Relaxed surfaces of Zr2ZnN (Cmcm)

Miller indices refer to the conventional cell with roughly a = 3.3 Å, b = 17.1 Å, c = 4.5 Å. A slab's termination, or an adsorbate's site, needn't be the most stable one. Unless it was free, the lattice is the bulk crystal's, which may come from another functional.

A (010) slab (2 N, 2 Zn and 4 Zr atoms), relaxed in r2SCAN:
8
Lattice="3.2816 0 0 0 4.4401 0 0 0 22.2279" pbc="T T F"
Zn 0 1.11 7.552
Zr 1.641 3.33 8.649
N 0 3.33 10.212
Zr 0 1.11 10.418
Zr 1.641 3.33 11.81
N 1.641 1.11 12.015
Zr 0 1.11 13.579
Zn 1.641 3.33 14.676

A (010) slab with H added as an adsorbate (1 H, 8 N, 8 Zn and 16 Zr atoms), relaxed in r2SCAN with the first 16 atoms held:
33
Lattice="6.5631 4.4401 0 -6.5631 4.4401 0 0 0 22.2279" pbc="T T F"
Zn 0 1.11 6.302
Zn -3.282 5.55 6.302
Zn 0 5.55 6.302
Zn 3.282 5.55 6.302
Zr -4.922 3.33 7.399
Zr -1.641 3.33 7.399
Zr 1.641 3.33 7.399
Zr 4.922 3.33 7.399
N -3.282 3.33 8.962
N 0 3.33 8.962
N 3.282 3.33 8.962
N 0 7.77 8.962
Zr 0 1.11 9.168
Zr -3.282 5.55 9.168
Zr 0 5.55 9.168
Zr 3.282 5.55 9.168
Zr -1.641 3.339 10.525
Zr 1.643 3.33 10.564
Zr 4.922 3.329 10.553
Zr 1.638 7.77 10.564
N -1.641 1.116 10.774
N -4.919 5.548 10.751
N -1.641 5.548 10.769
N 1.637 5.548 10.751
Zr -0.014 1.144 12.345
Zr -3.297 5.514 12.336
Zr 0.015 5.514 12.336
Zr 3.296 5.584 12.345
Zn 1.735 3.332 13.425
Zn -1.641 3.418 13.411
Zn -1.641 7.688 13.403
Zn 1.547 7.772 13.425
H -1.641 1.601 13.664

A (010) slab with H added as an adsorbate (1 H, 8 N, 8 Zn and 16 Zr atoms), relaxed in r2SCAN with the first 16 atoms held:
33
Lattice="6.5631 4.4401 0 -6.5631 4.4401 0 0 0 22.2279" pbc="T T F"
Zn 0 1.11 6.302
Zn -3.282 5.55 6.302
Zn 0 5.55 6.302
Zn 3.282 5.55 6.302
Zr -4.922 3.33 7.399
Zr -1.641 3.33 7.399
Zr 1.641 3.33 7.399
Zr 4.922 3.33 7.399
N -3.282 3.33 8.962
N 0 3.33 8.962
N 3.282 3.33 8.962
N 0 7.77 8.962
Zr 0 1.11 9.168
Zr -3.282 5.55 9.168
Zr 0 5.55 9.168
Zr 3.282 5.55 9.168
Zr -1.63 3.33 10.549
Zr 1.63 7.77 10.549
Zr 1.645 3.33 10.569
Zr 4.918 3.33 10.569
N -4.913 5.546 10.765
N -1.65 5.546 10.765
N 1.65 5.554 10.765
N 4.913 5.554 10.765
H -3.282 3.33 11.877
Zr 0 1.11 12.318
Zr -3.282 5.508 12.345
Zr 0 5.55 12.318
Zr 3.282 5.593 12.345
Zn 1.58 3.33 13.428
Zn -1.58 7.77 13.428
Zn -1.32 3.33 13.493
Zn 1.32 7.77 13.493
